Relaxed point defects in Mg3WO6 (R-3)

Each is one defect in a periodic cell, named by the atoms that it adds and removes. Nearby atoms may have rearranged, and its site needn't be the most stable one. Unless it was free, the lattice is the bulk crystal's, which may come from another functional.

One interstitial Cl atom (ClMg24O48W8, charge -1), loosely relaxed in r2SCAN:
81
Lattice="0 0 -10.1545 -8.6196 4.9765 -3.3848 8.6196 4.9765 -3.3848" pbc="T T T"
Mg -1.465 8.2 -14.691
Cl 0.942 8.103 -14.374
O -3.783 5.987 -14.171
O 5.187 5.984 -14.157
O 3.349 7.614 -13.548
O 3.67 4.097 -12.855
O -5.037 4 -12.652
O -1.08 8.682 -12.733
O 0.542 3.571 -12.422
O 7.238 4.958 -12.379
O -1.53 5.202 -12.369
O 0.883 6.153 -12.381
Mg 5.178 5.389 -12.249
Mg -3.511 5.517 -12.202
Mg 2.078 7.828 -12.106
W -4.218 2.561 -11.598
Mg 2.131 4.646 -11.575
Mg -1.308 3.281 -11.427
O -5.171 6.389 -11.365
Mg -0.787 7.016 -11.373
Mg -6.363 4.92 -11.303
O -2.777 7.359 -11.213
O 3.313 6.216 -11.109
O 2.673 2.666 -10.867
O 5.253 3.803 -10.811
O -3.208 3.993 -10.8
O 0.644 8.46 -10.815
W 4.291 7.432 -10.107
O 1.322 4.566 -9.806
O -1.079 3.478 -9.451
O -0.58 6.431 -9.422
O -6.907 4.964 -9.33
O 0.958 0.98 -9.054
O -3.703 6.181 -8.956
Mg 2.163 2.734 -8.937
Mg 5.615 4.207 -8.871
O 4.967 6.102 -8.856
Mg 0.801 7.949 -8.894
Mg -2.974 4.199 -8.826
O 2.786 7.567 -8.848
W 0.016 4.785 -8.558
O -1.117 8.864 -8.227
Mg -0.777 1.834 -8.139
Mg -5.632 5.827 -8.076
O 3.633 3.921 -8.026
Mg -2.053 7.09 -8.036
O -2.839 2.198 -7.872
O -4.875 3.93 -7.762
Mg 3.177 5.834 -7.835
O 0.621 3.235 -7.54
O -1.611 5.108 -7.455
O 1.204 5.701 -7.474
O 7.044 5.296 -7.362
W 0.022 9.823 -6.962
O 0.599 8.097 -6.756
W 4.301 2.622 -6.724
O -5.276 6.368 -6.261
O -0.643 1.388 -6.2
O -2.739 7.275 -6.141
O 3.303 6.318 -5.892
O 5.036 3.989 -5.745
Mg 1.245 6.468 -5.746
O 2.766 2.709 -5.602
Mg 0.769 2.96 -5.555
Mg -2.216 5.213 -5.561
O -3.471 3.695 -5.471
Mg 6.457 5.417 -5.493
W -4.341 7.445 -5.102
W -0.034 0.081 -5.023
O -7.041 4.935 -4.745
Mg -2.221 2.232 -4.557
O -0.892 3.691 -4.597
Mg 3.458 4.607 -4.603
O 1.456 4.835 -4.567
O -0.846 6.253 -4.578
Mg -5.155 4.346 -4.459
O 0.881 1.392 -4.011
W -0.079 4.977 -3.403
O -2.665 2.407 -2.635
Mg 1.321 1.752 -2.132
O -0.556 1.38 -1.197

One interstitial Cl atom (ClMg24O48W8, charge +1), loosely relaxed in r2SCAN:
81
Lattice="0 0 -10.1545 -8.6196 4.9765 -3.3848 8.6196 4.9765 -3.3848" pbc="T T T"
O 0.783 8.541 -15.866
Mg -1.528 8.068 -15.629
O -3.694 5.988 -14.188
O 4.917 5.971 -14.178
O 2.762 7.725 -14.108
Cl -0.163 8.672 -13.964
O 7.093 5.154 -12.56
O -1.039 8.722 -12.511
O 0.585 3.664 -12.364
O -1.542 5.187 -12.43
O 0.846 6.291 -12.441
Mg 5.095 5.43 -12.272
Mg -3.53 5.462 -12.256
Mg 2.18 7.835 -12.184
W -4.331 2.53 -11.826
Mg -1.35 3.307 -11.492
Mg 2.114 4.686 -11.483
Mg -0.806 6.966 -11.385
Mg -6.46 4.699 -11.291
O 3.411 6.205 -11.292
O -5.221 6.252 -11.334
O -2.806 7.301 -11.336
O 5.405 3.699 -10.997
O 2.693 2.656 -10.8
O -3.319 3.805 -10.814
O 0.734 8.526 -10.697
W 4.346 7.397 -10.131
O -0.934 3.626 -9.554
O 1.589 4.747 -9.548
O -0.63 6.438 -9.5
O -6.862 4.903 -9.247
O -3.685 6.039 -9.075
Mg 5.551 4.075 -9.047
O 5.015 5.998 -8.979
O 2.823 7.559 -8.972
O 0.893 1.177 -8.939
Mg 2.169 2.768 -8.867
Mg -2.941 4.116 -8.883
Mg 0.812 7.848 -8.806
W 0.009 4.888 -8.503
Mg -2.15 7.05 -8.198
Mg -0.781 1.898 -7.965
O 3.684 3.865 -7.995
Mg 2.975 5.737 -8.02
Mg -5.475 5.773 -8.04
O -2.75 2.243 -7.899
O -4.805 3.848 -7.876
O -0.877 8.59 -7.755
O -1.612 5.06 -7.487
O 0.645 3.434 -7.43
O 0.974 6.187 -7.442
O 7.214 5.274 -7.15
W 4.313 2.513 -6.783
O -2.909 7.077 -6.355
O -5.327 6.092 -6.092
O 3.348 6.181 -6.099
O -0.556 1.401 -6.017
O 2.835 2.689 -5.6
O 5.244 3.72 -5.639
Mg -2.171 5.163 -5.577
Mg 0.845 3.039 -5.487
O -3.413 3.639 -5.533
Mg 1.369 6.62 -5.549
Mg 6.398 5.339 -5.357
W -4.368 7.392 -5.108
O -0.681 6.261 -4.762
W 0.163 0.204 -4.72
Mg -5.113 4.44 -4.673
Mg -2.174 2.152 -4.594
Mg 3.518 4.513 -4.643
O -7.102 4.812 -4.617
O -0.88 3.692 -4.533
O 1.524 4.838 -4.536
O 1.055 1.553 -3.912
W -0.044 5.024 -3.433
O -2.704 2.307 -2.68
O 3.612 3.937 -2.722
O -4.948 3.961 -2.741
Mg 1.365 1.812 -2.015
O -0.55 1.412 -1.212
W 0.064 0.063 -0.064

One interstitial Cl atom (ClMg24O48W8, charge +3), loosely relaxed in r2SCAN:
81
Lattice="0 0 -10.1545 -8.6196 4.9765 -3.3848 8.6196 4.9765 -3.3848" pbc="T T T"
O 0.565 8.572 -15.788
Mg -1.538 8.384 -15.25
O -0.582 6.665 -14.415
O -3.636 5.974 -14.193
O 4.916 5.98 -14.203
O 2.664 7.661 -14.2
O -1.011 8.977 -13.338
Cl -0.204 7.63 -13.116
O 7.068 5.266 -12.494
O 0.744 3.428 -12.351
O -1.459 5.012 -12.316
Mg -3.543 5.42 -12.274
Mg 5.078 5.503 -12.294
O 0.989 6.009 -12.307
Mg 2.267 7.748 -12.249
Mg -6.492 4.667 -11.423
O -2.781 7.293 -11.391
Mg -1.484 3.157 -11.327
Mg 2.267 4.629 -11.324
O -5.206 6.214 -11.291
O 3.434 6.223 -11.349
Mg -0.958 6.617 -11.138
O 0.451 8.402 -11.04
O 5.253 3.81 -10.89
O 2.742 2.634 -10.764
O -3.385 3.764 -10.799
W 4.296 7.443 -10.15
W -4.301 7.466 -10.173
O -0.979 3.71 -9.5
O 1.578 4.782 -9.485
O -7.029 4.889 -9.459
O -0.656 6.493 -9.321
O 2.728 7.588 -9.064
O 0.905 1.224 -9.009
O -3.638 6.074 -9.014
O 4.904 6.057 -8.991
Mg -2.975 4.165 -8.865
Mg 5.569 4.174 -8.919
Mg 0.752 7.911 -8.856
Mg 2.168 2.782 -8.844
W 0.004 4.928 -8.373
Mg -0.814 2.005 -8.064
Mg -5.506 5.783 -8.061
Mg 2.945 5.751 -8.054
Mg -2.172 7.155 -8.064
O 3.693 3.861 -7.952
O -2.796 2.33 -7.895
O -4.916 3.88 -7.936
O -0.933 8.738 -7.901
O 0.691 3.427 -7.452
O 7.033 5.134 -7.506
O 0.966 6.218 -7.355
O -1.574 5.053 -7.34
O -0.611 1.585 -6.059
O -5.265 6.12 -6.106
O 3.346 6.151 -6.124
O -2.695 7.192 -6.145
O 5.221 3.721 -5.654
O 2.818 2.659 -5.592
Mg 0.86 3.098 -5.573
O -3.459 3.673 -5.554
Mg -2.28 5.243 -5.496
Mg 6.482 5.269 -5.517
Mg 1.424 6.726 -5.501
W -4.333 7.437 -5.077
W 4.288 7.454 -5.093
W 0.1 0.245 -4.959
Mg -2.252 2.21 -4.659
Mg -5.122 4.446 -4.661
Mg 3.531 4.501 -4.679
O -0.919 3.87 -4.561
O -7.103 4.749 -4.577
O 1.445 4.85 -4.559
O 0.995 1.378 -3.912
W 0.097 4.709 -3.227
O 3.649 3.9 -2.765
O -2.704 2.275 -2.727
O -4.967 3.951 -2.744
Mg 1.452 1.602 -1.988
O -0.56 1.394 -1.242
W 0.019 0.034 -0.035

One interstitial Cl atom (ClMg24O48W8, atomic moments summing to 0.9 μB), loosely relaxed in r2SCAN:
81
Lattice="0 0 -10.1545 -8.6196 4.9765 -3.3848 8.6196 4.9765 -3.3848" pbc="T T T"
O 0.639 8.544 -15.829
Mg -1.377 8.141 -15.264
W 4.293 7.422 -15.174
O -3.63 5.948 -14.171
O 2.669 7.656 -14.157
O 4.89 5.963 -14.127
W 0.02 4.943 -13.501
Cl -0.647 8.054 -13.077
O 7.042 5.086 -12.593
O 0.683 3.527 -12.407
O -1.471 5.132 -12.241
Mg -3.486 5.391 -12.246
Mg 5.105 5.411 -12.227
O 0.952 6.085 -12.238
Mg 2.085 7.78 -12.222
Mg -1.334 3.234 -11.423
Mg -6.478 4.647 -11.439
Mg 2.16 4.606 -11.417
O -5.171 6.215 -11.319
O 3.44 6.166 -11.28
O -2.73 7.323 -11.281
Mg -0.774 6.721 -11.207
O 5.331 3.73 -10.856
O 2.738 2.611 -10.774
O -3.337 3.741 -10.784
O 0.652 8.582 -10.786
W 4.288 7.44 -10.17
W -4.246 7.46 -10.172
O 7.475 5.289 -10.054
O -0.917 3.661 -9.496
O 1.615 4.735 -9.498
O -7.026 4.908 -9.525
O -0.604 6.45 -9.356
O -3.632 6.031 -9.018
O 2.773 7.607 -9.005
O 0.862 1.217 -8.944
Mg -2.916 4.14 -8.867
Mg 5.666 4.252 -8.942
O 4.888 6.084 -8.94
Mg 0.799 7.95 -8.882
Mg 2.192 2.759 -8.847
W 0.054 4.89 -8.385
Mg -5.59 5.749 -8.07
Mg -2.126 7.106 -8.084
O -4.949 3.842 -7.956
Mg 2.981 5.751 -8.033
Mg -0.79 1.943 -7.87
O -2.788 2.29 -7.914
O 3.716 3.853 -7.936
O -0.859 8.694 -7.943
O 7.013 5.077 -7.479
O 0.759 3.445 -7.384
O -1.56 5.028 -7.378
O 1.015 6.2 -7.386
O -2.728 7.163 -6.188
O -5.254 6.123 -6.118
O 3.355 6.138 -6.088
O -0.626 1.981 -5.755
O 2.892 2.638 -5.566
O -3.441 3.701 -5.607
O 5.245 3.708 -5.596
Mg -2.146 5.227 -5.474
Mg 6.52 5.242 -5.511
Mg 1.368 6.639 -5.482
Mg 0.977 3.046 -5.421
W 0.022 0.156 -5.073
W -4.316 7.404 -5.06
O -0.533 6.236 -4.688
Mg -2.264 2.217 -4.599
Mg -5.101 4.448 -4.646
Mg 3.562 4.458 -4.634
O -7.067 4.825 -4.551
O 1.554 4.769 -4.508
O -1.065 3.802 -4.282
O 1.033 1.34 -4.036
O -2.718 2.209 -2.676
O -4.931 3.928 -2.717
O 3.682 3.908 -2.711
Mg 1.377 1.661 -2.115
O -0.559 1.38 -1.245
W 0.024 0.03 -0.028

One interstitial Cl atom (ClMg24O48W8, charge +2, atomic moments summing to 0.9 μB), loosely relaxed in r2SCAN:
81
Lattice="0 0 -10.1545 -8.6196 4.9765 -3.3848 8.6196 4.9765 -3.3848" pbc="T T T"
O 0.784 8.551 -15.813
O -3.68 5.991 -14.193
O 4.949 5.963 -14.183
O 2.763 7.685 -14.118
Cl -0.183 8.497 -13.956
W 0.022 4.955 -13.49
O 7.122 5.205 -12.504
O -1.055 8.63 -12.542
O -1.527 5.163 -12.427
O 0.848 6.282 -12.418
O 0.619 3.623 -12.349
Mg -3.526 5.46 -12.261
Mg 5.099 5.465 -12.263
Mg 2.193 7.824 -12.189
W -4.319 2.513 -11.827
Mg -1.388 3.279 -11.454
Mg 2.18 4.658 -11.431
Mg -6.41 4.685 -11.346
O 3.409 6.218 -11.3
O -5.214 6.254 -11.337
Mg -0.823 6.934 -11.348
O -2.809 7.286 -11.341
O 5.407 3.712 -11.017
O 2.699 2.653 -10.791
O -3.324 3.795 -10.81
O 0.73 8.547 -10.705
W 0.073 0.093 -10.2
W 4.334 7.419 -10.134
O -0.935 3.647 -9.548
O 1.591 4.754 -9.535
O -0.626 6.465 -9.472
O -6.946 4.864 -9.345
Mg 5.529 4.077 -9.055
O -3.692 6.034 -9.073
O 5 6.01 -8.999
O 2.817 7.571 -8.972
O 0.908 1.19 -8.939
Mg 2.175 2.78 -8.855
Mg -2.949 4.131 -8.878
Mg 0.81 7.857 -8.794
W 0.013 4.902 -8.482
Mg -2.16 7.051 -8.202
Mg -5.499 5.772 -8.053
Mg -0.795 1.941 -7.976
O 3.694 3.868 -7.992
Mg 2.985 5.742 -8.027
O -2.766 2.283 -7.905
O -4.846 3.862 -7.89
O -0.893 8.595 -7.684
O -1.598 5.078 -7.464
O 0.645 3.434 -7.431
O 0.988 6.191 -7.428
O 7.169 5.249 -7.206
W 4.316 2.507 -6.784
O -2.925 7.071 -6.362
O -5.34 6.094 -6.094
O 3.37 6.167 -6.102
O -0.592 1.39 -6.039
O 2.83 2.685 -5.601
O 5.253 3.706 -5.638
Mg -2.199 5.211 -5.555
Mg -1.566 8.151 -5.573
Mg 0.851 3.053 -5.507
O -3.416 3.658 -5.543
Mg 1.408 6.628 -5.546
Mg 6.398 5.33 -5.386
W -4.37 7.394 -5.11
W 0.129 0.196 -4.745
Mg -5.109 4.436 -4.665
O -0.642 6.353 -4.726
Mg -2.193 2.186 -4.62
O -0.875 3.787 -4.575
Mg 3.534 4.504 -4.642
O -7.102 4.79 -4.592
O 1.518 4.844 -4.525
O 1.04 1.529 -3.935
O -2.687 2.314 -2.694
O 3.605 3.938 -2.72
O -4.947 3.959 -2.73
Mg 1.398 1.759 -2.024
O -0.545 1.402 -1.227
